Relaxed surfaces of SrO5Ba2 (I4/mmm)

Miller indices refer to the conventional cell with roughly a = 3.8 Å, c = 19.2 Å. A slab's termination, or an adsorbate's site, needn't be the most stable one. Unless it was free, the lattice is the bulk crystal's, which may come from another functional.

A (001) slab with H2O added as an adsorbate (8 Ba, 2 H, 21 O and 4 Sr atoms), relaxed in r2SCAN with the first 12 atoms held:
35
Lattice="7.5126 0 0 0 7.5126 0 0 0 23.4939" pbc="T T F"
O 3.754 0.005 6.657
O 7.511 0.005 6.656
O 3.754 3.762 6.656
O 7.507 3.763 6.657
Ba 1.875 1.884 7.498
Ba 5.631 1.883 7.485
Ba 1.875 5.639 7.493
Ba 5.631 5.64 7.514
O 3.75 0.008 8.132
O 7.511 0.007 8.132
O 3.753 3.757 8.131
O 7.51 3.758 8.132
O 1.874 5.639 10.249
Sr 0.022 3.792 10.502
Sr 3.729 3.791 10.493
O 5.634 5.641 10.541
Sr 0.02 7.488 10.504
Sr 3.726 7.486 10.504
O 1.874 1.879 10.573
O 5.633 1.879 10.589
O 0.037 3.809 12.872
O 3.685 3.837 12.877
O 0.086 7.427 12.924
O 3.715 7.461 12.877
Ba 1.879 1.885 13.4
Ba 5.618 1.893 13.385
Ba 5.633 5.634 13.455
Ba 1.901 5.607 13.9
O 3.756 0.031 14.35
O 3.804 3.704 14.343
O 7.492 3.737 14.344
O 7.39 0.105 14.375
H 0.669 7.105 15.937
O 1.213 6.549 16.529
H 1.739 7.16 17.051

A (001) slab with H2O added as an adsorbate (8 Ba, 2 H, 21 O and 4 Sr atoms), relaxed in r2SCAN with the first 12 atoms held:
35
Lattice="7.5126 0 0 0 7.5126 0 0 0 23.4939" pbc="T T F"
O 3.754 0.005 6.657
O 7.511 0.005 6.656
O 3.754 3.762 6.656
O 7.507 3.763 6.657
Ba 1.875 1.884 7.498
Ba 5.631 1.883 7.485
Ba 1.875 5.639 7.493
Ba 5.631 5.64 7.514
O 3.75 0.008 8.132
O 7.511 0.007 8.132
O 3.753 3.757 8.131
O 7.51 3.758 8.132
O 1.876 5.645 10.257
Sr 0.022 3.796 10.502
Sr 3.733 3.797 10.493
O 5.635 5.648 10.535
Sr 0.02 7.493 10.504
Sr 3.731 7.492 10.505
O 1.875 1.886 10.579
O 5.636 1.883 10.584
O 0.035 3.821 12.87
O 3.697 3.843 12.874
O 0.089 7.446 12.923
O 3.721 7.477 12.879
Ba 1.883 1.899 13.395
Ba 5.626 1.901 13.392
Ba 5.635 5.645 13.463
Ba 1.901 5.618 13.878
O 3.809 3.719 14.341
O 7.494 3.744 14.342
O 3.756 0.044 14.352
O 7.401 0.094 14.378
H 0.783 7.159 15.947
O 1.347 6.601 16.515
H 1.992 7.194 16.908

A (001) slab (8 Ba, 20 O and 4 Sr atoms), relaxed in r2SCAN with the first 12 atoms held:
32
Lattice="7.5126 0 0 0 7.5126 0 0 0 23.4939" pbc="T T F"
O 3.754 0.005 6.657
O 7.511 0.005 6.656
O 3.754 3.762 6.656
O 7.507 3.763 6.657
Ba 1.875 1.884 7.498
Ba 5.631 1.883 7.485
Ba 1.875 5.639 7.493
Ba 5.631 5.64 7.514
O 3.75 0.008 8.132
O 7.511 0.007 8.132
O 3.753 3.757 8.131
O 7.51 3.758 8.132
Sr 3.752 0.004 10.498
Sr 7.508 0.005 10.5
O 1.874 1.883 10.506
O 5.63 1.882 10.517
Sr 3.755 3.76 10.5
Sr 7.506 3.761 10.498
O 1.874 5.639 10.516
O 5.63 5.639 10.47
O 7.504 0.005 12.867
O 3.759 3.759 12.867
O 7.501 3.767 12.866
O 3.754 7.508 12.866
Ba 1.874 1.882 13.49
Ba 5.63 1.882 13.485
Ba 1.874 5.638 13.481
Ba 5.63 5.639 13.52
O 3.75 0.013 14.341
O 3.75 3.768 14.342
O 7.505 3.751 14.341
O 0 7.509 14.342
